Relaxed crystal structures

LiCuS (P4/nmm), relaxed in r2SCAN:
{"group": "P4/nmm", "origin": 2, "cell": {"a": 3.926, "c": 5.6}, "sites": [["Cu", "2a", 0.75, 0.25, 0], ["S", "2c", 0.25, 0.25, 0.247], ["Li", "2b", 0.75, 0.25, 0.5]]}

AcCuS2 (P4/nmm), relaxed in r2SCAN:
{"group": "P4/nmm", "origin": 2, "cell": {"a": 4.553, "c": 8.362}, "sites": [["S", "2a", 0.75, 0.25, 0], ["Cu", "2c", 0.25, 0.25, 0.108], ["S", "2c", 0.25, 0.25, 0.3733], ["Ac", "2c", 0.25, 0.25, 0.7327]]}

CuScS2 (P-3m1), relaxed in r2SCAN:
{"group": "P-3m1", "cell": {"a": 3.62, "c": 5.917}, "sites": [["Sc", "1a", 0, 0, 0], ["Cu", "1b", 0, 0, 0.5], ["S", "2d", "1/3", "2/3", 0.2566]]}

TlCuS (Pnma), relaxed in r2SCAN:
{"group": "Pnma", "cell": {"a": 9.043, "b": 5.365, "c": 5.918}, "sites": [["Cu", "4a", 0, 0, 0], ["S", "4c", 0.005, 0.25, 0.284], ["Tl", "4c", 0.2867, 0.25, 0.8334]]}

TlCuS (Pnma), relaxed in r2SCAN:
{"group": "Pnma", "cell": {"a": 9.782, "b": 3.931, "c": 6.685}, "sites": [["Cu", "4c", 0.2402, 0.25, 0.0798], ["S", "4c", 0.2775, 0.25, 0.4146], ["Tl", "4c", 0.0002, 0.25, 0.7328]]}
